Relaxed structures from a DFT study of H2 adsorbed on bare θ-TaN(0001), ending in Ta

They can include metastable forms and reference structures, such as a clean host or a free molecule. Learned potentials proposed many of the starting structures, and made any amorphous part.

A slab (H2N36Ta48), relaxed in r2SCAN+rVV10 with the first 36 atoms held:
86
Lattice="10.1499 0 0 -5.0749 8.79 0 0 0 26" pbc="T T F"
Ta 0 0 5
Ta 5.075 0 5
Ta 2.537 1.465 5
Ta 7.612 1.465 5
Ta 0 2.93 5
Ta 5.075 2.93 5
Ta -2.537 4.395 5
Ta 2.537 4.395 5
Ta 0 5.86 5
Ta 5.075 5.86 5
Ta -2.537 7.325 5
Ta 2.537 7.325 5
N 3.383 0 6.44
N 8.458 0 6.44
N 0.846 1.465 6.44
N 5.921 1.465 6.44
N -1.692 2.93 6.44
N 3.383 2.93 6.44
N 0.846 4.395 6.44
N 5.921 4.395 6.44
N -1.692 5.86 6.44
N 3.383 5.86 6.44
N -4.229 7.325 6.44
N 0.846 7.325 6.44
Ta 0 0 7.88
Ta 5.075 0 7.88
Ta 2.537 1.465 7.88
Ta 7.612 1.465 7.88
Ta 0 2.93 7.88
Ta 5.075 2.93 7.88
Ta -2.537 4.395 7.88
Ta 2.537 4.395 7.88
Ta 0 5.86 7.88
Ta 5.075 5.86 7.88
Ta -2.537 7.325 7.88
Ta 2.537 7.325 7.88
N 8.457 0 9.323
N 0.845 1.465 9.323
N 5.921 1.464 9.322
N -1.693 2.931 9.324
N 3.383 2.929 9.322
N 0.847 4.394 9.323
N 5.921 4.396 9.326
N -1.693 5.859 9.325
N 3.385 5.86 9.324
N 0.847 7.324 9.323
N 5.92 7.323 9.325
N -1.692 8.788 9.322
Ta 0 0.001 10.768
Ta 2.537 1.464 10.766
Ta 7.612 1.467 10.768
Ta 0 2.932 10.77
Ta 5.076 2.931 10.767
Ta -2.537 4.396 10.775
Ta 2.54 4.395 10.768
Ta 0.001 5.86 10.768
Ta 5.076 5.86 10.775
Ta -2.537 7.325 10.77
Ta 2.539 7.326 10.77
Ta 0.001 8.789 10.766
N 3.387 0.005 12.176
N 8.454 0.004 12.18
N 0.842 1.466 12.179
N 5.921 1.455 12.174
N -1.689 2.93 12.19
N 3.376 2.925 12.174
N 0.852 4.393 12.18
N 5.919 4.391 12.192
N -1.686 5.858 12.185
N 3.382 5.861 12.19
N 0.85 7.322 12.179
N 5.917 7.329 12.185
Ta 10.138 0.014 13.644
Ta 2.538 1.458 13.643
Ta 7.614 1.465 13.644
Ta 5.051 2.887 13.625
Ta 2.538 4.396 13.644
Ta 0.019 5.856 13.644
Ta -2.531 7.335 13.64
Ta -0.005 8.786 13.643
Ta -0.006 2.938 13.65
Ta -2.521 4.396 13.658
Ta 5.069 5.875 13.658
Ta 2.548 7.322 13.65
H 5.853 4.273 14.73
H -3.329 5.944 14.698

A slab (H2N36Ta48), relaxed in r2SCAN+rVV10 with the first 36 atoms held:
86
Lattice="10.1499 0 0 -5.0749 8.79 0 0 0 26" pbc="T T F"
Ta 0 0 5
Ta 5.075 0 5
Ta 2.537 1.465 5
Ta 7.612 1.465 5
Ta 0 2.93 5
Ta 5.075 2.93 5
Ta -2.537 4.395 5
Ta 2.537 4.395 5
Ta 0 5.86 5
Ta 5.075 5.86 5
Ta -2.537 7.325 5
Ta 2.537 7.325 5
N 3.383 0 6.44
N 8.458 0 6.44
N 0.846 1.465 6.44
N 5.921 1.465 6.44
N -1.692 2.93 6.44
N 3.383 2.93 6.44
N 0.846 4.395 6.44
N 5.921 4.395 6.44
N -1.692 5.86 6.44
N 3.383 5.86 6.44
N -4.229 7.325 6.44
N 0.846 7.325 6.44
Ta 0 0 7.88
Ta 5.075 0 7.88
Ta 2.537 1.465 7.88
Ta 7.612 1.465 7.88
Ta 0 2.93 7.88
Ta 5.075 2.93 7.88
Ta -2.537 4.395 7.88
Ta 2.537 4.395 7.88
Ta 0 5.86 7.88
Ta 5.075 5.86 7.88
Ta -2.537 7.325 7.88
Ta 2.537 7.325 7.88
N 8.457 0 9.322
N 0.847 1.464 9.323
N 5.92 1.465 9.325
N 3.385 2.929 9.324
N 8.457 2.93 9.324
N 0.847 4.394 9.323
N 5.922 4.392 9.326
N -1.692 5.857 9.324
N 3.382 5.859 9.322
N -4.229 7.324 9.321
N 0.845 7.323 9.323
N -1.692 8.788 9.323
Ta 0.001 0.001 10.766
Ta 2.539 1.463 10.77
Ta 7.613 1.465 10.77
Ta 0.002 2.93 10.767
Ta 5.076 2.929 10.776
Ta -2.537 4.394 10.775
Ta 2.54 4.395 10.768
Ta 0 5.858 10.77
Ta 5.076 5.859 10.766
Ta -2.538 7.322 10.768
Ta 2.536 7.325 10.766
Ta 0 8.789 10.768
N 0.85 1.465 12.178
N 5.918 1.458 12.185
N -1.685 2.928 12.184
N 3.382 2.926 12.191
N 0.851 4.394 12.18
N 5.919 4.395 12.192
N -1.69 5.856 12.19
N 3.375 5.864 12.173
N -4.23 7.332 12.174
N 0.843 7.322 12.179
N -1.695 8.784 12.18
N 3.387 8.782 12.177
Ta 10.146 0.001 13.644
Ta 7.622 1.451 13.642
Ta 0.02 2.928 13.642
Ta 2.536 4.394 13.644
Ta 5.051 5.897 13.625
Ta -2.538 7.32 13.644
Ta 2.538 7.328 13.642
Ta -0.01 8.773 13.645
Ta 2.55 1.465 13.65
Ta 5.069 2.913 13.658
Ta -2.52 4.388 13.655
Ta -0.008 5.849 13.65
H 6.815 2.839 14.697
H 5.854 4.512 14.729

A slab (H2N36Ta48), relaxed in r2SCAN+rVV10 with the first 36 atoms held:
86
Lattice="10.1499 0 0 -5.0749 8.79 0 0 0 26" pbc="T T F"
Ta 0 0 5
Ta 5.075 0 5
Ta 2.537 1.465 5
Ta 7.612 1.465 5
Ta 0 2.93 5
Ta 5.075 2.93 5
Ta -2.537 4.395 5
Ta 2.537 4.395 5
Ta 0 5.86 5
Ta 5.075 5.86 5
Ta -2.537 7.325 5
Ta 2.537 7.325 5
N 3.383 0 6.44
N 8.458 0 6.44
N 0.846 1.465 6.44
N 5.921 1.465 6.44
N -1.692 2.93 6.44
N 3.383 2.93 6.44
N 0.846 4.395 6.44
N 5.921 4.395 6.44
N -1.692 5.86 6.44
N 3.383 5.86 6.44
N -4.229 7.325 6.44
N 0.846 7.325 6.44
Ta 0 0 7.88
Ta 5.075 0 7.88
Ta 2.537 1.465 7.88
Ta 7.612 1.465 7.88
Ta 0 2.93 7.88
Ta 5.075 2.93 7.88
Ta -2.537 4.395 7.88
Ta 2.537 4.395 7.88
Ta 0 5.86 7.88
Ta 5.075 5.86 7.88
Ta -2.537 7.325 7.88
Ta 2.537 7.325 7.88
N 8.457 0.001 9.324
N 0.846 1.464 9.323
N 5.921 1.466 9.326
N 3.385 2.929 9.324
N 8.457 2.928 9.325
N 0.846 4.394 9.323
N 5.92 4.393 9.325
N -1.693 5.858 9.322
N 3.382 5.86 9.323
N 0.845 7.324 9.322
N 5.919 7.325 9.323
N -1.693 8.789 9.322
Ta 0 0.001 10.769
Ta 5.075 0 10.767
Ta 2.539 1.464 10.768
Ta 7.612 1.465 10.775
Ta 0.001 2.929 10.768
Ta 5.075 2.93 10.775
Ta 2.538 4.395 10.769
Ta 7.612 4.394 10.77
Ta 0 5.858 10.766
Ta 5.074 5.86 10.768
Ta -2.539 7.324 10.766
Ta 2.536 7.327 10.768
N 0.851 1.462 12.18
N 5.918 1.461 12.191
N -1.687 2.927 12.185
N 3.381 2.931 12.19
N 0.849 4.391 12.179
N 5.916 4.398 12.185
N -1.689 5.864 12.176
N 3.378 5.863 12.18
N 0.845 7.314 12.174
N 5.916 7.326 12.179
N -1.701 8.784 12.174
N 3.385 8.789 12.19
Ta 2.537 1.465 13.644
Ta 0.018 2.926 13.644
Ta -2.532 4.404 13.64
Ta -0.006 5.856 13.643
Ta 5.062 5.874 13.644
Ta -2.538 7.317 13.643
Ta 2.538 7.324 13.644
Ta -0.025 8.747 13.625
Ta 10.142 0.007 13.65
Ta 7.628 1.466 13.658
Ta 5.068 2.944 13.658
Ta 2.547 4.392 13.65
H 5.851 1.343 14.728
H 6.817 3.017 14.697

A slab (H2N36Ta48), relaxed in r2SCAN+rVV10 with the first 36 atoms held:
86
Lattice="10.1499 0 0 -5.0749 8.79 0 0 0 26" pbc="T T F"
Ta 0 0 5
Ta 5.075 0 5
Ta 2.537 1.465 5
Ta 7.612 1.465 5
Ta 0 2.93 5
Ta 5.075 2.93 5
Ta -2.537 4.395 5
Ta 2.537 4.395 5
Ta 0 5.86 5
Ta 5.075 5.86 5
Ta -2.537 7.325 5
Ta 2.537 7.325 5
N 3.383 0 6.44
N 8.458 0 6.44
N 0.846 1.465 6.44
N 5.921 1.465 6.44
N -1.692 2.93 6.44
N 3.383 2.93 6.44
N 0.846 4.395 6.44
N 5.921 4.395 6.44
N -1.692 5.86 6.44
N 3.383 5.86 6.44
N -4.229 7.325 6.44
N 0.846 7.325 6.44
Ta 0 0 7.88
Ta 5.075 0 7.88
Ta 2.537 1.465 7.88
Ta 7.612 1.465 7.88
Ta 0 2.93 7.88
Ta 5.075 2.93 7.88
Ta -2.537 4.395 7.88
Ta 2.537 4.395 7.88
Ta 0 5.86 7.88
Ta 5.075 5.86 7.88
Ta -2.537 7.325 7.88
Ta 2.537 7.325 7.88
N 8.459 -0.001 9.323
N 0.845 1.464 9.323
N 5.92 1.464 9.324
N 3.382 2.928 9.324
N 8.457 2.93 9.324
N 0.845 4.395 9.324
N 5.92 4.394 9.324
N -1.693 5.86 9.324
N 3.383 5.859 9.324
N -4.229 7.324 9.326
N 0.846 7.325 9.323
N -1.693 8.789 9.325
Ta 0.001 0 10.77
Ta 5.076 0 10.769
Ta 2.536 1.464 10.77
Ta 7.613 1.466 10.768
Ta -0.002 2.932 10.768
Ta 5.073 2.928 10.768
Ta 2.536 4.395 10.768
Ta 7.611 4.396 10.768
Ta 0 5.862 10.768
Ta 5.074 5.859 10.77
Ta -2.538 7.326 10.773
Ta 2.54 7.325 10.768
N 3.386 0.001 12.19
N 8.457 0.002 12.181
N 0.839 1.472 12.18
N 5.925 1.464 12.181
N 3.379 2.931 12.181
N 8.456 2.932 12.181
N 0.842 4.397 12.181
N 5.918 4.386 12.181
N -1.689 5.853 12.185
N 3.378 5.855 12.181
N 0.852 7.322 12.18
N 5.915 7.321 12.19
Ta 10.126 0.022 13.643
Ta 2.526 1.494 13.642
Ta 7.613 1.458 13.648
Ta 0.003 2.921 13.648
Ta 5.078 2.938 13.649
Ta -2.534 4.393 13.647
Ta 2.54 4.388 13.649
Ta 5.063 5.837 13.64
Ta -0.001 5.855 13.646
Ta -2.529 7.309 13.641
Ta 2.525 7.326 13.648
Ta 0.024 8.787 13.64
H 5.92 7.321 14.737
H -1.693 8.787 14.736

A slab (H2N36Ta48), relaxed in rev-vdW-DF2 with the first 36 atoms held:
86
Lattice="10.1844 0 0 -5.0922 8.8199 0 0 0 26.0884" pbc="T T F"
Ta 0 0 5.017
Ta 5.092 0 5.017
Ta 2.546 1.47 5.017
Ta 7.638 1.47 5.017
Ta 0 2.94 5.017
Ta 5.092 2.94 5.017
Ta -2.546 4.41 5.017
Ta 2.546 4.41 5.017
Ta 0 5.88 5.017
Ta 5.092 5.88 5.017
Ta -2.546 7.35 5.017
Ta 2.546 7.35 5.017
N 3.394 0 6.462
N 8.487 0 6.462
N 0.849 1.47 6.462
N 5.941 1.47 6.462
N -1.698 2.94 6.462
N 3.395 2.94 6.462
N 0.849 4.41 6.462
N 5.941 4.41 6.462
N -1.698 5.88 6.462
N 3.394 5.88 6.462
N -4.243 7.35 6.462
N 0.849 7.35 6.462
Ta 0 0 7.907
Ta 5.092 0 7.907
Ta 2.546 1.47 7.907
Ta 7.638 1.47 7.907
Ta 0 2.94 7.907
Ta 5.092 2.94 7.907
Ta -2.546 4.41 7.907
Ta 2.546 4.41 7.907
Ta 0 5.88 7.907
Ta 5.092 5.88 7.907
Ta -2.546 7.35 7.907
Ta 2.546 7.35 7.907
N 8.486 0 9.354
N 0.848 1.47 9.354
N 5.94 1.47 9.354
N -1.698 2.94 9.354
N 3.394 2.94 9.355
N 0.85 4.409 9.354
N 5.94 4.41 9.356
N -1.698 5.88 9.355
N 3.396 5.879 9.355
N 0.848 7.35 9.354
N 5.94 7.348 9.355
N -1.698 8.818 9.354
Ta 5.091 0 10.805
Ta 2.546 1.471 10.805
Ta 7.638 1.47 10.804
Ta 0.001 2.94 10.804
Ta 5.092 2.94 10.806
Ta -2.547 4.41 10.806
Ta 2.546 4.41 10.806
Ta -0.001 5.88 10.805
Ta 5.092 5.88 10.808
Ta -2.546 7.349 10.806
Ta 2.547 7.35 10.804
Ta -5.092 8.819 10.804
N 8.484 0.003 12.218
N 0.846 1.469 12.219
N 5.94 1.465 12.224
N -1.694 2.937 12.223
N 3.393 2.937 12.224
N 0.848 4.409 12.224
N 5.941 4.407 12.228
N -1.696 5.879 12.223
N 3.391 5.881 12.227
N 0.848 7.352 12.219
N 5.939 7.351 12.227
N -1.699 8.819 12.225
Ta 5.083 0.002 13.687
Ta 10.172 0.006 13.686
Ta 2.532 1.45 13.688
Ta 7.634 1.482 13.688
Ta 0.003 2.949 13.687
Ta 5.09 2.923 13.688
Ta -2.532 4.401 13.688
Ta 2.555 4.412 13.689
Ta 0.022 5.882 13.687
Ta 5.089 5.878 13.69
Ta -2.553 7.34 13.688
Ta 2.543 7.362 13.685
H 4.252 4.402 14.758
H 6.789 5.87 14.758

A slab (H2N36Ta48), relaxed in vdW-DF2 with the first 36 atoms held:
86
Lattice="10.427 0 0 -5.2135 9.03 0 0 0 26.7098" pbc="T T F"
Ta 0 0 5.136
Ta 5.214 0 5.136
Ta 2.606 1.505 5.136
Ta 7.82 1.505 5.136
Ta 0 3.01 5.136
Ta 5.214 3.01 5.136
Ta -2.606 4.515 5.136
Ta 2.606 4.515 5.136
Ta 0 6.02 5.136
Ta 5.213 6.02 5.136
Ta -2.606 7.525 5.136
Ta 2.606 7.525 5.136
N 3.475 0 6.616
N 8.689 0 6.616
N 0.869 1.505 6.616
N 6.083 1.505 6.616
N -1.738 3.01 6.616
N 3.475 3.01 6.616
N 0.869 4.515 6.616
N 6.083 4.515 6.616
N -1.738 6.02 6.616
N 3.475 6.02 6.616
N -4.345 7.525 6.616
N 0.869 7.525 6.616
Ta 0 0 8.095
Ta 5.214 0 8.095
Ta 2.606 1.505 8.095
Ta 7.82 1.505 8.095
Ta 0 3.01 8.095
Ta 5.214 3.01 8.095
Ta -2.606 4.515 8.095
Ta 2.606 4.515 8.095
Ta 0 6.02 8.095
Ta 5.213 6.02 8.095
Ta -2.606 7.525 8.095
Ta 2.606 7.525 8.095
N 8.688 0 9.576
N 0.868 1.505 9.576
N 6.082 1.504 9.576
N -1.738 3.01 9.576
N 3.475 3.01 9.577
N 0.87 4.514 9.576
N 6.082 4.514 9.578
N -1.739 6.02 9.577
N 3.476 6.019 9.577
N 0.868 7.525 9.576
N 6.082 7.523 9.577
N -1.739 9.028 9.576
Ta -0.001 -0.001 11.063
Ta 5.213 -0.001 11.063
Ta 2.606 1.506 11.064
Ta 7.82 1.505 11.063
Ta 0.001 3.01 11.063
Ta 5.214 3.011 11.065
Ta -2.608 4.515 11.065
Ta 2.608 4.515 11.064
Ta -0.001 6.021 11.064
Ta 5.214 6.019 11.065
Ta -2.607 7.524 11.064
Ta 2.607 7.525 11.062
N 8.687 0.002 12.5
N 0.867 1.504 12.502
N 6.08 1.502 12.508
N -1.737 3.009 12.508
N 3.474 3.009 12.506
N 0.87 4.514 12.508
N 6.081 4.513 12.511
N -1.739 6.019 12.506
N 3.475 6.019 12.511
N 0.868 7.525 12.501
N 6.079 7.523 12.512
N -1.74 9.027 12.508
Ta 5.205 0.001 14.021
Ta 10.414 0.006 14.018
Ta 2.592 1.484 14.021
Ta 7.815 1.516 14.021
Ta 0.002 3.018 14.02
Ta 5.216 2.982 14.02
Ta -2.586 4.496 14.021
Ta 2.604 4.516 14.02
Ta 0.023 6.021 14.02
Ta 5.204 6.03 14.02
Ta -2.608 7.525 14.019
Ta 2.604 7.537 14.018
H 4.352 4.503 15.055
H 6.955 6.008 15.055

A slab (H2N36Ta48), relaxed in RPBE with the first 36 atoms held:
86
Lattice="10.2676 0 0 -5.1338 8.892 0 0 0 26.3016" pbc="T T F"
Ta 0 0 5.058
Ta 5.134 0 5.058
Ta 2.566 1.482 5.058
Ta 7.7 1.482 5.058
Ta 0 2.964 5.058
Ta 5.134 2.964 5.058
Ta -2.566 4.446 5.058
Ta 2.566 4.446 5.058
Ta 0 5.928 5.058
Ta 5.134 5.928 5.058
Ta -2.566 7.41 5.058
Ta 2.566 7.41 5.058
N 3.422 0 6.515
N 8.556 0 6.515
N 0.856 1.482 6.515
N 5.99 1.482 6.515
N -1.712 2.964 6.515
N 3.422 2.964 6.515
N 0.856 4.446 6.515
N 5.99 4.446 6.515
N -1.712 5.928 6.515
N 3.422 5.928 6.515
N -4.278 7.41 6.515
N 0.856 7.41 6.515
Ta 0 0 7.971
Ta 5.134 0 7.971
Ta 2.566 1.482 7.971
Ta 7.7 1.482 7.971
Ta 0 2.964 7.971
Ta 5.134 2.964 7.971
Ta -2.566 4.446 7.971
Ta 2.566 4.446 7.971
Ta 0 5.928 7.971
Ta 5.134 5.928 7.971
Ta -2.566 7.41 7.971
Ta 2.566 7.41 7.971
N 8.555 0 9.43
N 0.855 1.481 9.43
N 5.988 1.481 9.43
N -1.712 2.964 9.43
N 3.422 2.963 9.431
N 0.856 4.445 9.43
N 5.989 4.445 9.432
N -1.712 5.927 9.431
N 3.423 5.927 9.431
N 0.855 7.41 9.43
N 5.989 7.408 9.431
N -1.712 8.89 9.43
Ta 5.133 -0.001 10.893
Ta 2.567 1.483 10.894
Ta 7.7 1.482 10.893
Ta 0.001 2.964 10.893
Ta 5.134 2.964 10.895
Ta -2.567 4.446 10.895
Ta 2.567 4.445 10.895
Ta -0.001 5.928 10.893
Ta 5.134 5.928 10.896
Ta -2.567 7.409 10.895
Ta 2.568 7.41 10.892
Ta -5.134 8.891 10.893
N 8.553 0.003 12.316
N 0.853 1.481 12.317
N 5.988 1.477 12.322
N -1.708 2.962 12.321
N 3.42 2.961 12.321
N 0.855 4.445 12.322
N 5.989 4.444 12.325
N -1.71 5.927 12.321
N 3.419 5.928 12.325
N 0.855 7.412 12.316
N 5.987 7.411 12.325
N -1.713 8.89 12.322
Ta 5.125 0.001 13.797
Ta 10.254 0.006 13.796
Ta 2.552 1.46 13.798
Ta 7.695 1.495 13.799
Ta 5.13 2.947 13.798
Ta 0.003 2.973 13.797
Ta -2.553 4.439 13.798
Ta 2.577 4.447 13.799
Ta 0.024 5.929 13.797
Ta 5.131 5.927 13.8
Ta -2.574 7.399 13.797
Ta 2.564 7.423 13.796
H 4.285 4.438 14.87
H 6.846 5.918 14.869
